Relaxed structures from a DFT study of these cases:
- a Ge dangling bond (backed by two Si and one Ge) with added H near the interface of SiO2 on relaxed Si0.5Ge0.5(001)
- a Ge dangling bond (backed by two Si and one Ge) near the interface of SiO2 on relaxed Si0.5Ge0.5(001)

They can include metastable forms and reference structures, such as a clean host or a free molecule. Learned potentials proposed many of the starting structures, and made any amorphous part.

A periodic cell (Ge47H5O72Si89, charge -1), relaxed in r2SCAN:
213
Lattice="11.1006 0 0 0 11.1006 0 0.0499 0.6202 30.3851" pbc="T T T"
O 10.42 5.542 0.105
O 10.946 0.374 0.298
O 5.358 9.195 0.398
O 3.514 10.97 0.429
Ge 6.628 1.177 0.513
Ge 1.671 7.335 0.477
Si 4.683 4.792 0.696
Si 6.602 6.312 0.725
Si 0.951 1.482 0.79
Si 9.92 10.292 0.8
Si 9.504 4.453 0.894
Si 5.84 8.313 1.703
Si 2.697 0.332 1.814
Ge 5.614 2.945 1.91
Si 2.838 5.751 1.869
Ge 0.095 8.584 1.92
Si 8.225 0.184 2.031
Ge 10.954 3.043 2.09
Si 8.18 5.66 2.308
Ge 4.221 7.197 3.218
Ge 4.113 1.599 3.275
Si 1.432 4.391 3.286
Ge 9.718 7.187 3.334
Si 6.972 9.763 3.279
Si 1.523 9.91 3.296
Ge 9.586 1.581 3.458
Si 6.922 4.181 3.541
Ge 5.523 11.192 4.627
Ge 0.028 0.135 4.698
Si 2.757 2.997 4.676
Ge 0.02 5.729 4.705
Ge 5.495 5.693 4.727
Si 2.847 8.544 4.692
Si 8.364 8.55 4.74
Si 8.311 2.933 4.919
Ge 6.911 1.472 6.144
Ge 1.424 1.577 6.091
Si 4.069 4.346 6.103
Si 9.716 4.37 6.144
Ge 1.444 7.138 6.086
Ge 6.978 7.12 6.073
Si 4.153 9.898 6.105
Si 9.716 9.89 6.13
Ge 0.023 2.99 7.498
Ge 5.483 2.965 7.453
Si 2.746 5.702 7.507
Si 8.329 5.742 7.47
Ge 0.037 8.531 7.516
Ge 5.57 8.54 7.487
Si 2.787 11.242 7.485
Si 8.328 11.212 7.506
Ge 9.744 1.503 8.842
Si 6.855 4.428 8.755
Ge 4.123 1.554 8.898
Si 1.418 4.332 8.908
Ge 4.135 7.117 8.868
Ge 9.692 7.107 8.898
Si 1.489 9.857 8.908
Si 6.984 9.872 8.904
H 7.717 3.556 9.625
Si 2.78 2.973 10.287
Ge 5.527 5.71 10.252
Ge 11.085 5.659 10.292
Si 2.815 8.495 10.284
Si 8.331 8.523 10.284
Ge 0.053 11.223 10.275
Ge 5.572 11.249 10.277
Si 8.995 2.285 10.914
Si 9.68 9.904 11.642
Ge 1.427 1.588 11.704
Si 4.13 4.346 11.658
Ge 1.43 7.065 11.669
Ge 6.963 7.1 11.662
Si 4.18 9.869 11.663
Ge 6.945 1.533 11.759
Si 9.751 4.293 11.753
Si 8.312 5.662 13.025
Ge 11.056 8.481 12.977
Si 2.846 11.259 13.021
Ge 5.567 3.066 13.063
Si 2.771 5.641 13.088
Ge 5.559 8.507 13.089
Si 8.36 11.229 13.08
Ge 0.088 3.027 13.182
Si 1.388 9.878 14.263
Ge 4.26 1.566 14.431
Ge 9.72 6.985 14.412
Ge 9.715 1.574 14.472
Si 6.938 4.441 14.512
Ge 4.083 7.087 14.458
Si 7.06 9.805 14.457
Si 1.515 4.309 14.635
Si 2.629 8.516 15.718
Si 8.323 3.024 15.806
Si 8.402 8.415 15.805
Ge 0.085 11.213 15.779
Ge 5.721 11.216 15.815
Si 2.87 2.849 15.943
Ge 0.074 5.735 15.977
Ge 5.52 5.834 15.963
Ge 3.75 10.245 16.869
Si 2.016 0.834 16.993
Si 10.201 9.397 16.961
Si 0.844 7.755 17.092
Si 7.131 1.55 17.151
Ge 9.813 4.159 17.329
Si 4.253 4.258 17.275
Si 6.961 7.289 17.287
H 10.794 3.088 17.829
O 8.36 0.914 18.078
O 7.591 6.169 18.287
O 6.385 8.448 18.324
H 3.937 9.85 18.328
Si 5.518 2.631 18.432
O 3.28 5.067 18.383
O 9.808 9.834 18.513
O 1.837 0.727 18.662
O 1.071 7.656 18.748
O 4.341 1.563 18.865
Si 8.8 5.451 19.077
Si 8.913 10.993 19.196
O 0.869 5.19 19.542
Si 2.891 1.548 19.575
O 2.213 2.997 19.645
Si 2.353 4.578 19.618
O 9.829 6.614 19.59
O 6.23 3.078 19.827
Si 0.328 6.693 19.811
Si 6.557 9.085 19.8
O 7.597 10.315 19.866
O 9.845 0.669 20.296
O 8.136 4.775 20.41
O 5.113 9.614 20.351
Si 6.695 4.198 20.873
O 5.551 5.345 20.913
O 7.065 7.959 20.875
O 3.149 1.025 21.071
O 2.958 4.998 21.051
O 3.9 7.405 21.101
O 0.656 7.152 21.325
Si 4.185 5.884 21.569
Si 4.318 8.894 21.571
Si 10.398 11.39 21.775
O 3.015 9.714 22.037
O 9.887 9.876 21.996
O 0.897 11.381 22.053
Si 2.498 11.242 22.239
O 6.832 3.471 22.301
Si 6.828 7.94 22.477
O 5.413 8.7 22.777
O 9.732 1.271 22.865
Si 0.524 6.901 22.908
O 6.821 6.428 23.035
O 4.189 5.775 23.186
O 10.989 5.461 23.267
O 7.999 8.657 23.284
Si 9.527 9.101 23.354
O 1.953 7.053 23.631
O 10.615 7.956 23.576
O 3.038 0.629 23.686
Si 6.5 3.046 23.815
O 5.091 2.276 23.929
Si 9.213 1.97 24.218
O 9.693 3.485 24.17
O 7.602 1.968 24.297
Si 3.193 6.318 24.344
Si 10.065 4.993 24.508
Si 7.131 5.913 24.544
O 9.571 10.045 24.628
Si 3.989 1.415 24.736
O 6.537 4.41 24.709
O 8.733 5.886 24.699
O 2.723 5.059 25.224
O 3.929 7.396 25.289
O 3.059 2.472 25.519
O 9.783 1.288 25.574
O 6.502 6.973 25.605
O 4.676 11.533 25.84
O 10.874 5.072 25.896
Si 10.135 10.841 25.872
O 0.639 10.653 26.009
Si 3.128 3.897 26.259
Si 5.163 7.573 26.321
O 5.234 9.132 26.76
O 4.574 4.17 26.922
Si 4.482 10.532 27.114
O 9.45 10.25 27.215
O 2.889 10.294 27.301
Si 1.419 10.914 27.411
O 2.116 3.874 27.49
Si 10.594 5.036 27.481
O 1.348 1.391 27.693
O 4.927 6.684 27.652
O 9.088 5.549 27.801
O 10.782 3.52 28.065
Si 5.131 5.133 28.093
O 6.683 4.709 28.231
O 0.555 6.054 28.171
Si 1.157 2.869 28.288
O 5.002 11.15 28.533
Si 10.133 9.698 28.576
O 0.598 10.159 28.583
O 10.18 8.1 28.73
Si 7.953 5.397 28.944
Si 0.148 7.05 29.389
O 4.387 4.957 29.517
H 7.382 2.303 29.647
O 7.423 6.796 29.613
O 1.575 2.852 29.838
O 9.306 10.326 29.804
O 8.558 4.439 30.12
Si 5.037 11.274 30.177
H 2.748 8.948 30.323

A periodic cell (Ge47H5O72Si89, charge -1), relaxed in r2SCAN:
213
Lattice="11.1006 0 0 0 11.1006 0 0.0499 0.6202 30.3851" pbc="T T T"
O 10.409 5.546 0.103
O 10.949 0.375 0.311
O 5.357 9.195 0.397
O 3.51 10.969 0.434
Ge 6.619 1.187 0.514
Ge 1.665 7.339 0.486
Si 4.679 4.798 0.711
Si 6.598 6.316 0.74
Si 0.954 1.485 0.803
Si 9.918 10.297 0.814
Si 9.498 4.457 0.898
Si 5.834 8.321 1.71
Si 2.7 0.331 1.825
Ge 5.607 2.95 1.922
Si 2.832 5.755 1.877
Ge 0.09 8.588 1.934
Si 8.218 0.199 2.03
Ge 10.946 3.049 2.093
Si 8.182 5.664 2.32
Ge 4.21 7.208 3.222
Ge 4.108 1.6 3.288
Si 1.413 4.401 3.29
Si 6.965 9.782 3.276
Si 1.519 9.917 3.308
Ge 9.712 7.199 3.352
Ge 9.577 1.593 3.466
Si 6.916 4.186 3.548
Ge 5.519 0.094 4.637
Ge 0.017 0.14 4.7
Si 2.744 3.011 4.666
Ge 0.011 5.734 4.723
Ge 5.487 5.699 4.716
Si 2.843 8.553 4.701
Si 8.357 8.578 4.734
Si 8.304 2.936 4.93
Ge 1.42 1.582 6.093
Si 4.065 4.351 6.089
Ge 1.451 7.136 6.099
Ge 6.977 7.131 6.054
Si 4.15 9.901 6.118
Si 9.716 9.899 6.141
Ge 6.919 1.465 6.164
Si 9.712 4.363 6.165
Ge 5.451 2.961 7.427
Ge 0.024 2.987 7.52
Si 2.766 5.7 7.51
Si 8.318 5.767 7.451
Ge 0.031 8.531 7.518
Ge 5.571 8.538 7.486
Si 2.787 11.25 7.493
Si 8.344 11.216 7.535
Si 6.699 4.569 8.625
Ge 9.768 1.489 8.895
Ge 4.128 1.555 8.91
Si 1.428 4.34 8.911
Ge 4.115 7.144 8.875
Ge 9.687 7.105 8.9
Si 1.462 9.881 8.914
Si 6.982 9.873 8.906
H 7.66 3.646 9.601
Si 2.792 2.983 10.287
Ge 5.498 5.737 10.258
Ge 11.096 5.663 10.291
Si 2.798 8.536 10.282
Si 8.327 8.519 10.28
Ge 0.058 11.216 10.309
Ge 5.587 11.251 10.282
Si 8.641 2.686 10.547
Ge 1.463 1.58 11.706
Si 4.155 4.331 11.664
Ge 1.446 7.065 11.663
Ge 6.98 7.082 11.664
Si 4.188 9.875 11.662
Si 9.688 9.87 11.652
Ge 7.016 1.499 11.765
Si 9.787 4.277 11.764
Si 8.33 5.645 13.028
Ge 11.08 8.468 12.99
Si 2.867 11.252 13.034
Ge 5.617 3.045 13.055
Si 2.783 5.63 13.08
Ge 5.562 8.492 13.081
Si 8.382 11.194 13.11
Ge 0.098 2.993 13.177
Si 1.404 9.873 14.271
Ge 4.279 1.572 14.429
Ge 9.729 6.978 14.413
Ge 9.725 1.563 14.487
Si 6.952 4.436 14.516
Ge 4.087 7.077 14.46
Si 7.045 9.795 14.459
Si 1.514 4.305 14.617
Si 2.639 8.509 15.725
Si 8.333 3.02 15.81
Si 8.407 8.414 15.798
Ge 0.098 11.202 15.786
Ge 5.726 11.221 15.82
Si 2.874 2.853 15.932
Ge 0.082 5.726 15.978
Ge 5.528 5.829 15.964
Ge 3.759 10.24 16.872
Si 2.027 0.834 16.99
Si 10.208 9.389 16.963
Si 0.854 7.746 17.095
Si 7.141 1.548 17.158
Ge 9.826 4.15 17.334
Si 4.255 4.257 17.273
Si 6.965 7.287 17.286
H 10.807 3.079 17.833
O 8.371 0.905 18.078
O 7.607 6.166 18.276
O 6.39 8.443 18.326
H 3.946 9.853 18.333
Si 5.522 2.63 18.434
O 3.288 5.069 18.384
O 9.811 9.823 18.515
O 1.846 0.728 18.657
O 1.076 7.651 18.751
O 4.348 1.556 18.859
Si 8.807 5.446 19.078
Si 8.92 10.984 19.199
O 0.877 5.186 19.545
Si 2.901 1.546 19.574
O 2.226 2.996 19.64
Si 2.362 4.577 19.62
O 9.836 6.607 19.59
O 6.222 3.082 19.831
Si 0.334 6.687 19.817
Si 6.56 9.08 19.804
O 7.601 10.31 19.866
O 9.851 0.662 20.297
O 8.136 4.772 20.406
O 5.116 9.61 20.351
Si 6.694 4.201 20.877
O 5.555 5.353 20.916
O 7.069 7.954 20.878
O 3.156 1.024 21.07
O 2.966 4.994 21.054
O 3.898 7.406 21.105
O 0.656 7.146 21.33
Si 4.188 5.885 21.575
Si 4.319 8.894 21.575
Si 10.402 11.391 21.779
O 3.019 9.717 22.039
O 9.893 9.877 22.004
O 0.902 11.386 22.053
Si 2.502 11.245 22.242
O 6.832 3.475 22.303
Si 6.831 7.939 22.483
O 5.416 8.7 22.778
O 9.734 1.274 22.865
Si 0.524 6.899 22.916
O 6.823 6.429 23.043
O 4.191 5.775 23.191
O 10.988 5.461 23.277
O 8.002 8.66 23.284
Si 9.53 9.103 23.362
O 1.955 7.052 23.633
O 10.617 7.956 23.58
O 3.041 0.634 23.687
Si 6.499 3.048 23.818
O 5.088 2.283 23.932
Si 9.211 1.972 24.219
O 9.681 3.49 24.168
O 7.599 1.964 24.293
Si 3.193 6.318 24.35
Si 10.061 4.993 24.518
Si 7.131 5.915 24.553
O 9.569 10.045 24.636
Si 3.989 1.419 24.743
O 6.541 4.41 24.714
O 8.733 5.892 24.708
O 2.721 5.059 25.228
O 3.927 7.399 25.292
O 3.058 2.475 25.526
O 9.78 1.292 25.573
O 6.498 6.974 25.611
O 4.678 11.536 25.842
O 10.869 5.064 25.906
Si 10.132 10.846 25.88
O 0.636 10.66 26.014
Si 3.125 3.899 26.267
Si 5.159 7.576 26.328
O 5.231 9.136 26.762
O 4.569 4.175 26.931
Si 4.48 10.536 27.118
O 9.447 10.261 27.224
O 2.887 10.302 27.298
Si 1.416 10.921 27.416
O 2.11 3.878 27.496
Si 10.589 5.04 27.492
O 1.344 1.397 27.698
O 4.917 6.69 27.659
O 9.084 5.555 27.809
O 10.778 3.526 28.081
Si 5.124 5.139 28.104
O 6.679 4.721 28.232
O 0.551 6.062 28.174
Si 1.154 2.873 28.299
O 4.997 11.154 28.536
Si 10.132 9.705 28.585
O 0.598 10.165 28.587
O 10.177 8.108 28.732
Si 7.946 5.406 28.952
Si 0.144 7.057 29.395
O 4.385 4.962 29.529
H 7.36 2.32 29.644
O 7.416 6.804 29.623
O 1.577 2.852 29.847
O 9.307 10.332 29.815
O 8.546 4.446 30.127
Si 5.033 11.277 30.182
H 2.742 8.95 30.327

A periodic cell (Ge47H5O72Si89, charge +1), relaxed in r2SCAN:
213
Lattice="11.1006 0 0 0 11.1006 0 0.0499 0.6202 30.3851" pbc="T T T"
O 10.433 5.555 0.125
O 10.949 0.373 0.318
O 5.364 9.196 0.403
O 3.526 10.968 0.442
Ge 6.633 1.171 0.508
Ge 1.674 7.335 0.459
Si 4.684 4.789 0.687
Si 6.608 6.306 0.719
Si 0.958 1.484 0.786
Si 9.922 10.286 0.796
Si 9.512 4.459 0.89
Si 5.848 8.309 1.694
Si 2.703 0.333 1.813
Ge 5.621 2.941 1.901
Si 2.84 5.753 1.857
Ge 0.104 8.578 1.911
Si 8.226 0.179 2.029
Ge 10.963 3.045 2.089
Si 8.186 5.661 2.309
Ge 4.221 7.194 3.209
Ge 4.12 1.601 3.276
Si 1.442 4.394 3.28
Ge 9.725 7.189 3.33
Si 6.974 9.758 3.279
Si 1.526 9.905 3.29
Ge 9.592 1.58 3.444
Si 6.927 4.177 3.532
Ge 5.524 11.187 4.626
Ge 0.031 0.133 4.684
Si 2.762 2.999 4.676
Ge 0.029 5.729 4.697
Ge 5.497 5.687 4.711
Si 2.853 8.542 4.686
Si 8.372 8.551 4.737
Si 8.32 2.93 4.906
Ge 6.937 1.46 6.131
Ge 1.425 1.572 6.083
Si 4.075 4.353 6.099
Si 9.735 4.351 6.132
Ge 1.453 7.136 6.078
Ge 6.973 7.116 6.061
Si 4.155 9.893 6.104
Si 9.724 9.896 6.124
Ge 5.479 2.922 7.436
Ge 0.046 2.989 7.509
Si 2.753 5.705 7.503
Si 8.374 5.754 7.455
Ge 0.039 8.53 7.504
Ge 5.577 8.538 7.48
Si 2.786 11.247 7.484
Si 8.335 11.206 7.523
Si 6.755 4.538 8.645
Ge 4.127 1.543 8.917
Ge 9.768 1.494 8.866
Si 1.437 4.334 8.911
Ge 4.123 7.139 8.858
Ge 9.708 7.116 8.91
Si 1.455 9.88 8.903
Si 6.987 9.861 8.905
H 7.639 3.636 9.636
Si 2.792 2.975 10.291
Ge 5.507 5.74 10.283
Ge 11.115 5.669 10.288
Si 2.799 8.517 10.291
Si 8.331 8.515 10.286
Ge 0.063 11.215 10.32
Ge 5.585 11.232 10.287
Si 8.601 2.715 10.529
Ge 1.468 1.576 11.714
Si 4.154 4.318 11.673
Ge 1.448 7.064 11.676
Ge 6.983 7.097 11.678
Si 4.183 9.863 11.672
Si 9.698 9.855 11.661
Ge 6.984 1.503 11.771
Si 9.774 4.321 11.762
Ge 11.084 8.461 13.01
Si 2.862 11.245 13.047
Ge 5.609 3.045 13.085
Si 2.785 5.629 13.094
Si 8.316 5.655 13.054
Ge 5.551 8.487 13.096
Si 8.39 11.191 13.113
Ge 0.077 2.972 13.171
Si 1.402 9.87 14.285
Ge 4.268 1.562 14.444
Ge 9.722 6.984 14.431
Ge 9.715 1.557 14.509
Si 6.95 4.435 14.54
Ge 4.084 7.072 14.48
Si 7.032 9.806 14.454
Si 1.485 4.309 14.607
Si 2.636 8.506 15.739
Si 8.333 3.024 15.831
Si 8.397 8.43 15.798
Ge 0.093 11.195 15.796
Ge 5.722 11.224 15.833
Si 2.847 2.847 15.925
Ge 0.063 5.722 15.991
Ge 5.519 5.824 15.981
Ge 3.758 10.235 16.884
Si 2.02 0.828 16.997
Si 10.198 9.387 16.975
Si 0.847 7.743 17.106
Si 7.139 1.547 17.174
Si 4.233 4.25 17.276
Si 6.959 7.295 17.294
Ge 9.829 4.143 17.36
H 10.821 3.066 17.82
O 8.378 0.897 18.062
O 7.628 6.162 18.24
O 6.385 8.444 18.324
H 3.952 9.85 18.342
Si 5.506 2.62 18.442
O 3.271 5.071 18.369
O 9.798 9.817 18.516
O 1.835 0.722 18.652
O 4.33 1.545 18.842
O 1.07 7.65 18.75
Si 8.804 5.452 19.092
Si 8.912 10.984 19.208
O 0.868 5.188 19.532
Si 2.888 1.543 19.579
O 2.218 2.995 19.61
Si 2.352 4.577 19.619
O 9.834 6.612 19.588
O 6.203 3.094 19.824
Si 0.332 6.688 19.829
Si 6.548 9.082 19.81
O 7.58 10.321 19.851
O 9.846 0.664 20.291
O 5.099 9.604 20.341
O 8.118 4.774 20.399
Si 6.677 4.205 20.885
O 5.545 5.36 20.908
O 7.067 7.958 20.873
O 2.962 4.987 21.046
O 3.147 1.026 21.068
O 3.879 7.404 21.094
O 0.663 7.147 21.332
Si 4.177 5.889 21.575
Si 4.304 8.889 21.572
Si 10.394 11.39 21.78
O 3.007 9.717 22.031
O 9.884 9.874 21.99
O 0.894 11.389 22.043
Si 2.492 11.244 22.244
O 6.819 3.469 22.3
Si 6.826 7.939 22.482
O 5.405 8.693 22.768
O 9.722 1.27 22.859
Si 0.525 6.903 22.922
O 6.826 6.426 23.034
O 4.184 5.779 23.187
O 10.995 5.459 23.271
O 7.992 8.668 23.281
Si 9.523 9.104 23.354
O 1.955 7.063 23.639
O 10.607 7.955 23.571
O 3.034 0.632 23.684
Si 6.495 3.045 23.821
O 5.084 2.28 23.934
Si 9.208 1.971 24.217
O 9.685 3.486 24.156
O 7.597 1.966 24.296
Si 3.192 6.322 24.352
Si 10.065 4.988 24.507
Si 7.136 5.913 24.546
O 9.577 10.05 24.625
Si 3.983 1.416 24.739
O 6.539 4.412 24.709
O 8.738 5.888 24.701
O 2.721 5.061 25.228
O 3.933 7.396 25.297
O 3.051 2.47 25.524
O 9.785 1.293 25.571
O 6.508 6.973 25.606
O 4.667 11.53 25.841
O 10.875 5.056 25.897
Si 10.136 10.847 25.87
O 0.639 10.658 26.017
Si 3.126 3.896 26.257
Si 5.17 7.573 26.323
O 5.24 9.131 26.768
O 4.574 4.166 26.922
Si 4.48 10.527 27.11
O 9.447 10.255 27.215
O 2.89 10.285 27.316
Si 1.421 10.91 27.417
O 2.119 3.877 27.496
Si 10.596 5.025 27.478
O 1.359 1.384 27.715
O 4.94 6.683 27.659
O 9.091 5.543 27.807
O 10.784 3.515 28.078
Si 5.131 5.13 28.087
O 0.551 6.048 28.175
Si 1.163 2.867 28.287
O 6.68 4.697 28.251
O 5.002 11.15 28.533
Si 10.13 9.699 28.569
O 0.595 10.156 28.592
O 10.171 8.101 28.738
Si 7.955 5.389 28.941
Si 0.142 7.05 29.379
O 4.385 4.958 29.519
O 7.431 6.791 29.62
H 7.405 2.312 29.661
O 1.58 2.858 29.845
O 9.305 10.324 29.808
O 8.564 4.442 30.13
Si 5.039 11.27 30.166
H 2.76 8.957 30.342

A periodic cell (Ge47H5O72Si89, charge +1), relaxed in r2SCAN:
213
Lattice="11.1006 0 0 0 11.1006 0 0.0499 0.6202 30.3851" pbc="T T T"
O 10.46 5.536 0.13
O 10.95 0.365 0.316
O 5.387 9.167 0.403
O 3.548 10.941 0.445
Ge 6.66 1.138 0.514
Ge 1.705 7.313 0.465
Si 4.713 4.766 0.694
Si 6.636 6.28 0.732
Si 0.97 1.464 0.78
Si 9.938 10.266 0.796
Si 9.543 4.434 0.89
Si 5.873 8.286 1.699
Si 2.715 0.312 1.805
Ge 5.654 2.914 1.906
Si 2.868 5.727 1.868
Ge 0.128 8.562 1.907
Si 8.246 0.144 2.046
Ge 10.997 3.026 2.1
Si 8.215 5.625 2.318
Ge 4.248 7.169 3.22
Ge 4.132 1.586 3.26
Si 1.472 4.377 3.297
Ge 9.745 7.172 3.316
Si 6.989 9.725 3.292
Si 1.546 9.886 3.291
Ge 9.612 1.563 3.442
Si 6.957 4.146 3.55
Ge 5.526 11.17 4.608
Ge 0.051 0.114 4.688
Si 2.821 2.991 4.695
Ge 0.04 5.717 4.693
Ge 5.528 5.662 4.733
Si 2.873 8.518 4.691
Si 8.38 8.493 4.751
Si 8.356 2.891 4.935
Ge 6.936 1.407 6.121
Ge 1.486 1.537 6.065
Si 4.15 4.315 6.146
Si 9.783 4.335 6.14
Ge 7.021 7.039 6.107
Ge 1.485 7.1 6.073
Si 9.753 9.841 6.106
Si 4.189 9.859 6.097
Ge 5.592 2.93 7.52
Ge 0.161 2.989 7.48
Si 8.372 5.646 7.54
Si 2.793 5.686 7.511
Ge 0.057 8.487 7.497
Ge 5.603 8.499 7.48
Si 8.332 11.109 7.492
Si 2.834 11.23 7.478
H 8.54 2.746 7.761
Ge 9.471 1.783 8.65
Ge 4.146 1.551 8.906
Si 1.461 4.347 8.931
Si 6.97 4.329 8.936
Ge 4.128 7.143 8.866
Ge 9.703 7.101 8.901
Si 6.973 9.844 8.917
Si 1.428 9.909 8.853
Si 2.819 2.991 10.296
Ge 5.529 5.719 10.277
Ge 11.097 5.669 10.297
Si 2.779 8.542 10.3
Si 8.318 8.499 10.287
Ge 0.064 11.237 10.335
Ge 5.585 11.253 10.296
Si 8.31 3.007 10.395
Si 9.642 9.904 11.633
Ge 1.437 1.637 11.702
Ge 6.977 1.573 11.741
Si 9.706 4.331 11.735
Si 4.144 4.361 11.685
Ge 1.424 7.084 11.664
Ge 6.945 7.112 11.687
Si 4.163 9.895 11.664
Ge 11.078 8.508 12.991
Si 2.834 11.268 13.041
Ge 5.585 3.07 13.092
Si 2.761 5.657 13.101
Si 8.297 5.689 13.06
Ge 5.527 8.516 13.1
Si 8.353 11.247 13.096
Ge 0.029 3.019 13.159
Si 1.378 9.907 14.284
Ge 4.231 1.607 14.444
Ge 9.685 7.037 14.422
Si 7.004 9.854 14.441
Ge 9.694 1.587 14.501
Si 6.927 4.465 14.543
Ge 4.059 7.103 14.482
Si 1.447 4.341 14.599
Si 2.61 8.536 15.742
Si 8.311 3.05 15.829
Si 8.366 8.479 15.794
Ge 0.068 11.227 15.797
Ge 5.69 11.259 15.827
Si 2.81 2.883 15.93
Ge 0.033 5.766 15.977
Ge 5.495 5.854 15.987
Ge 3.733 10.266 16.885
Si 1.995 0.858 17.001
Si 10.173 9.418 16.978
Si 0.82 7.773 17.108
Si 7.12 1.574 17.174
Si 4.21 4.275 17.279
Si 6.937 7.33 17.291
Ge 9.804 4.179 17.35
H 10.813 3.113 17.802
O 8.353 0.919 18.07
O 7.619 6.204 18.237
O 6.363 8.477 18.323
H 3.932 9.875 18.341
Si 5.484 2.641 18.44
O 3.255 5.084 18.386
O 9.779 9.845 18.52
O 1.811 0.745 18.656
O 1.05 7.67 18.75
O 4.305 1.568 18.834
Si 8.787 5.482 19.088
Si 8.892 11.009 19.216
O 0.852 5.205 19.534
Si 2.869 1.558 19.584
O 2.197 3.009 19.633
Si 2.333 4.59 19.634
O 9.82 6.633 19.599
O 6.182 3.103 19.825
Si 0.319 6.706 19.832
Si 6.531 9.103 19.814
O 7.564 10.341 19.861
O 9.828 0.683 20.301
O 5.083 9.621 20.349
O 8.098 4.792 20.387
Si 6.664 4.214 20.883
O 5.527 5.364 20.912
O 7.051 7.97 20.866
O 3.145 1.027 21.066
O 2.941 5.002 21.061
O 3.87 7.413 21.093
O 0.663 7.16 21.334
Si 4.163 5.9 21.58
Si 4.293 8.897 21.577
Si 10.389 11.399 21.784
O 2.995 9.721 22.038
O 9.887 9.881 21.99
O 0.89 11.403 22.039
Si 2.487 11.251 22.245
O 6.823 3.472 22.294
Si 6.819 7.944 22.476
O 5.397 8.694 22.77
O 9.723 1.272 22.873
Si 0.521 6.904 22.922
O 6.83 6.43 23.024
O 4.181 5.795 23.192
O 10.989 5.458 23.259
O 7.985 8.678 23.27
Si 9.518 9.106 23.349
O 10.596 7.951 23.569
O 3.031 0.636 23.686
O 1.945 7.062 23.651
Si 6.496 3.046 23.815
O 5.09 2.27 23.922
Si 9.213 1.969 24.233
O 9.708 3.479 24.184
O 7.602 1.977 24.301
Si 3.188 6.326 24.361
Si 10.071 4.99 24.507
Si 7.135 5.913 24.536
O 9.572 10.045 24.626
Si 3.991 1.413 24.737
O 6.529 4.415 24.699
O 8.736 5.877 24.696
O 2.73 5.058 25.233
O 3.928 7.396 25.311
O 3.068 2.471 25.525
O 9.777 1.28 25.586
O 6.508 6.974 25.595
O 4.676 11.525 25.838
O 10.89 5.083 25.89
Si 10.135 10.833 25.874
O 0.64 10.646 26.014
Si 3.144 3.895 26.261
Si 5.177 7.569 26.325
O 5.251 9.126 26.767
O 4.593 4.166 26.922
Si 4.489 10.521 27.107
O 9.455 10.23 27.218
O 2.899 10.279 27.309
Si 1.429 10.902 27.41
O 2.142 3.87 27.502
Si 10.616 5.026 27.471
O 1.37 1.378 27.701
O 4.962 6.678 27.663
O 9.112 5.541 27.808
O 10.8 3.51 28.056
Si 5.155 5.124 28.09
O 0.577 6.037 28.178
Si 1.176 2.859 28.279
O 6.704 4.686 28.25
O 5.014 11.134 28.534
Si 10.145 9.682 28.572
O 0.607 10.152 28.59
O 10.198 8.086 28.748
Si 7.981 5.373 28.944
Si 0.169 7.034 29.386
O 4.412 4.946 29.523
O 7.458 6.771 29.632
H 7.443 2.276 29.671
O 1.583 2.842 29.838
O 9.317 10.305 29.81
O 8.597 4.42 30.125
Si 5.061 11.243 30.168
H 2.791 8.933 30.346
